Relaxed crystal structures

Rb2KAu3P2 (R-3m), relaxed in r2SCAN+rVV10:
{"group": "R-3m", "cell": {"a": 6.25, "c": 19.804}, "sites": [["Rb", "6c", 0, 0, 0.4123], ["K", "3a", 0, 0, 0], ["Au", "9d", 0.5, 0, 0.5], ["P", "6c", 0, 0, 0.2463]]}

Li3P (P63/mmc), relaxed in r2SCAN+rVV10:
{"group": "P6_3/mmc", "cell": {"a": 4.221, "c": 7.539}, "sites": [["Li", "2b", 0, 0, 0.25], ["Li", "4f", "1/3", "2/3", 0.5843], ["P", "2c", "1/3", "2/3", 0.25]]}

K2NaP (P63/mmc), relaxed in r2SCAN+rVV10:
{"group": "P6_3/mmc", "cell": {"a": 5.182, "c": 10.231}, "sites": [["Na", "2b", 0, 0, 0.25], ["K", "4f", "1/3", "2/3", 0.5853], ["P", "2c", "1/3", "2/3", 0.25]]}

Cs2NaP (P63/mmc), relaxed in r2SCAN+rVV10:
{"group": "P6_3/mmc", "cell": {"a": 5.283, "c": 12.338}, "sites": [["Na", "2b", 0, 0, 0.25], ["Cs", "4f", "1/3", "2/3", 0.5929], ["P", "2c", "1/3", "2/3", 0.25]]}

Cs2LiP (P63/mmc), relaxed in r2SCAN+rVV10:
{"group": "P6_3/mmc", "cell": {"a": 4.739, "c": 14.855}, "sites": [["Li", "2b", 0, 0, 0.25], ["Cs", "4f", "1/3", "2/3", 0.6058], ["P", "2c", "1/3", "2/3", 0.25]]}

Cs2KP (P63/mmc), relaxed in r2SCAN+rVV10:
{"group": "P6_3/mmc", "cell": {"a": 5.757, "c": 11.295}, "sites": [["K", "2b", 0, 0, 0.25], ["Cs", "4f", "1/3", "2/3", 0.5846], ["P", "2c", "1/3", "2/3", 0.25]]}

CsK2P (Fm-3m), relaxed in r2SCAN+rVV10:
{"group": "Fm-3m", "cell": {"a": 8.046}, "sites": [["P", "4a", 0, 0, 0], ["Cs", "4b", 0.5, 0.5, 0.5], ["K", "8c", 0.25, 0.25, 0.25]]}

Na2AuP (Cmcm), relaxed in r2SCAN:
{"group": "Cmcm", "cell": {"a": 8.643, "b": 6.86, "c": 5.754}, "sites": [["Na", "8g", 0.1785, 0.6474, 0.25], ["Au", "4a", 0, 0, 0], ["P", "4c", 0, 0.2806, 0.25]]}

Na2AgP (Cmcm), relaxed in r2SCAN:
{"group": "Cmcm", "cell": {"a": 8.616, "b": 7.15, "c": 5.577}, "sites": [["Na", "8g", 0.1755, 0.6411, 0.25], ["Ag", "4a", 0, 0, 0], ["P", "4c", 0, 0.2797, 0.25]]}

K5NaP2 (P-6m2), relaxed in r2SCAN+rVV10:
{"group": "P-6m2", "cell": {"a": 5.43, "c": 10.055}, "sites": [["Na", "1a", 0, 0, 0], ["K", "1b", 0, 0, 0.5], ["P", "1c", "1/3", "2/3", 0], ["P", "1f", "2/3", "1/3", 0.5], ["K", "2h", "1/3", "2/3", 0.333], ["K", "2i", "2/3", "1/3", 0.1658]]}

K5NaP2 (P-6m2), relaxed in r2SCAN:
{"group": "P-6m2", "cell": {"a": 5.466, "c": 10.119}, "sites": [["Na", "1a", 0, 0, 0], ["K", "1b", 0, 0, 0.5], ["P", "1c", "1/3", "2/3", 0], ["P", "1f", "2/3", "1/3", 0.5], ["K", "2h", "1/3", "2/3", 0.3326], ["K", "2i", "2/3", "1/3", 0.1659]]}

K5NaP2 (Pmmn), relaxed in r2SCAN+rVV10:
{"group": "Pmmn", "origin": 2, "cell": {"a": 10.053, "b": 5.402, "c": 9.423}, "sites": [["Na", "2a", 0.25, 0.25, 0.7533], ["P", "2a", 0.25, 0.25, 0.0665], ["K", "2b", 0.25, 0.75, 0.2442], ["P", "2b", 0.25, 0.75, 0.5909], ["K", "4f", 0.5837, 0.25, 0.0866], ["K", "4f", 0.4169, 0.25, 0.4193]]}

K5NaP2 (P3m1), relaxed in r2SCAN+rVV10:
{"group": "P3m1", "cell": {"a": 5.597, "c": 9.65}, "sites": [["K", "1a", 0, 0, 0], ["K", "1a", 0, 0, 0.4664], ["P", "1b", "1/3", "2/3", -0.0014], ["P", "1c", "2/3", "1/3", 0.4852], ["Na", "1b", "1/3", "2/3", 0.2997], ["K", "1c", "2/3", "1/3", 0.1582], ["K", "1b", "1/3", "2/3", 0.6484], ["K", "1c", "2/3", "1/3", 0.8209]]}
